Relaxed structures: Fm-3m ZrN(100) on Fm-3m Cu(111)

5 cells of ZrN(100) on 9 of Cu(111), with [001] along [1-21]; the film is strained by −0.8% and −4.5% in the plane and +1.0% along its normal. The learned potential PET-MAD placed the film on the substrate, for up to three pairs of terminations. DFT then relaxed up to 6 Å on each side of the interface, with the rest of the substrate held and the rest of the film rigid, and the same atoms of each slab alone.

The interface (54 Cu, 30 N and 30 Zr atoms), relaxed in r2SCAN+rVV10:
114
Lattice="0 4.3716 0 -11.3577 -2.1858 0 0 0 38.4" pbc="T T F"
Cu -10.095 -1.462 6.959
Cu -8.833 0.724 6.959
Cu -6.309 0.724 6.959
Cu -3.785 0.724 6.959
Cu -1.261 0.724 6.959
Cu -7.571 2.909 6.959
Cu -5.047 2.909 6.959
Cu -2.523 2.909 6.959
Cu 0.001 2.909 6.959
Cu -8.834 -0.734 8.986
Cu -6.31 -0.734 8.986
Cu -10.096 1.452 8.986
Cu -7.572 1.452 8.986
Cu -5.048 1.452 8.986
Cu -2.524 1.452 8.986
Cu 0 1.452 8.986
Cu -3.786 3.638 8.986
Cu -1.262 3.638 8.986
Cu -11.353 -2.184 11.019
Cu -10.091 0.002 11.019
Cu -7.567 0.002 11.019
Cu -5.043 0.002 11.019
Cu -2.519 0.002 11.019
Cu -8.829 2.188 11.019
Cu -6.305 2.188 11.019
Cu -3.781 2.188 11.019
Cu -1.257 2.188 11.019
Cu -5.048 2.94 13.05
Cu 0.001 2.94 13.049
Cu -10.086 -1.44 13.061
Cu -8.824 0.72 13.08
Cu -6.317 0.745 13.059
Cu -3.774 0.733 13.07
Cu -1.27 0.733 13.069
Cu -7.579 2.906 13.081
Cu -2.524 2.901 13.075
Cu -11.355 -0.684 15.043
Cu -5.04 1.501 15.045
Cu -6.322 -0.704 15.069
Cu -10.075 1.482 15.071
Cu -3.754 3.64 15.106
Cu -1.288 3.639 15.1
Cu -8.807 -0.753 15.173
Cu -7.596 1.433 15.167
Cu -2.523 1.42 15.189
Cu -5.037 0.053 16.996
Cu -0.019 0.053 16.991
Cu -10.1 0.05 17.079
Cu -6.317 2.236 17.069
Cu -3.815 2.232 17.189
Cu -1.244 2.232 17.175
Cu -7.52 0.039 17.361
Cu -8.895 2.226 17.384
Cu -2.524 0.041 17.507
Zr -4.778 0.034 19.596
Zr -0.224 0.035 19.588
Zr -9.313 0.035 19.684
Zr -7.045 2.221 19.678
Zr -2.501 2.222 19.714
N -7.046 0.036 19.919
N -2.501 0.036 19.889
N -9.314 2.222 19.915
N -4.77 2.221 19.941
N -0.231 2.222 19.941
N -9.314 0.036 22.063
Zr -7.038 0.036 22.146
N -4.771 0.036 22.066
Zr -2.5 0.036 22.141
N -0.23 0.036 22.067
Zr -9.321 2.222 22.146
N -7.045 2.221 22.063
Zr -4.774 2.221 22.145
N -2.501 2.221 22.064
Zr -0.227 2.221 22.144
Zr -9.315 0.035 24.467
N -7.044 0.035 24.467
Zr -4.772 0.036 24.467
N -2.501 0.036 24.467
Zr -0.229 0.036 24.467
N -9.315 2.221 24.467
Zr -7.044 2.221 24.467
N -4.772 2.221 24.467
Zr -2.501 2.221 24.467
N -0.229 2.221 24.467
N -9.315 0.035 26.781
Zr -7.044 0.035 26.781
N -4.772 0.036 26.781
Zr -2.501 0.036 26.781
N -0.229 0.036 26.781
Zr -9.315 2.221 26.781
N -7.044 2.221 26.781
Zr -4.772 2.221 26.781
N -2.501 2.221 26.781
Zr -0.229 2.221 26.781
Zr -9.318 0.034 29.074
N -7.045 0.034 29.11
Zr -4.775 0.034 29.074
N -2.502 0.034 29.11
Zr -0.232 0.034 29.074
N -9.317 2.22 29.11
Zr -7.046 2.22 29.074
N -4.774 2.22 29.11
Zr -2.503 2.22 29.074
N -0.23 2.22 29.11
Zr -7.046 0.035 31.285
Zr -2.503 0.035 31.285
Zr -9.317 2.221 31.285
Zr -4.774 2.221 31.285
Zr -0.231 2.221 31.285
N -9.316 0.035 31.516
N -4.773 0.035 31.516
N -0.23 0.035 31.516
N -7.045 2.221 31.516
N -2.502 2.221 31.516

The strained slab of Fm-3m ZrN(100) alone (30 N and 30 Zr atoms), relaxed in r2SCAN+rVV10:
60
Lattice="0 4.3716 0 -11.3577 -2.1858 0 0 0 25.6" pbc="T T F"
N -7.042 0.03 6.925
N -2.499 0.03 6.925
N -9.313 2.215 6.925
N -4.77 2.215 6.925
N -0.227 2.215 6.925
Zr -9.313 0.03 7.106
Zr -4.77 0.03 7.106
Zr -0.227 0.03 7.106
Zr -7.042 2.215 7.106
Zr -2.499 2.215 7.106
N -9.313 0.03 9.321
Zr -7.042 0.03 9.324
N -4.77 0.03 9.321
Zr -2.499 0.03 9.324
N -0.227 0.029 9.321
Zr -9.313 2.215 9.324
N -7.042 2.215 9.321
Zr -4.77 2.215 9.324
N -2.499 2.215 9.321
Zr -0.227 2.215 9.324
Zr -9.313 0.03 11.643
N -7.042 0.03 11.643
Zr -4.77 0.029 11.643
N -2.499 0.029 11.643
Zr -0.227 0.029 11.643
N -9.313 2.215 11.643
Zr -7.042 2.215 11.643
N -4.77 2.215 11.643
Zr -2.499 2.215 11.643
N -0.227 2.215 11.643
N -9.313 0.03 13.957
Zr -7.042 0.03 13.957
N -4.77 0.029 13.957
Zr -2.499 0.029 13.957
N -0.227 0.029 13.957
Zr -9.313 2.215 13.957
N -7.042 2.215 13.957
Zr -4.77 2.215 13.957
N -2.499 2.215 13.957
Zr -0.227 2.215 13.957
Zr -9.316 0.028 16.25
N -7.043 0.028 16.286
Zr -4.773 0.028 16.25
N -2.5 0.028 16.286
Zr -0.23 0.028 16.25
N -9.315 2.214 16.286
Zr -7.045 2.214 16.25
N -4.772 2.214 16.286
Zr -2.502 2.214 16.25
N -0.229 2.214 16.286
Zr -7.044 0.029 18.461
Zr -2.501 0.029 18.461
Zr -9.315 2.215 18.461
Zr -4.772 2.215 18.461
Zr -0.229 2.215 18.461
N -9.315 0.029 18.692
N -4.771 0.029 18.692
N -0.228 0.029 18.692
N -7.043 2.215 18.692
N -2.5 2.215 18.692
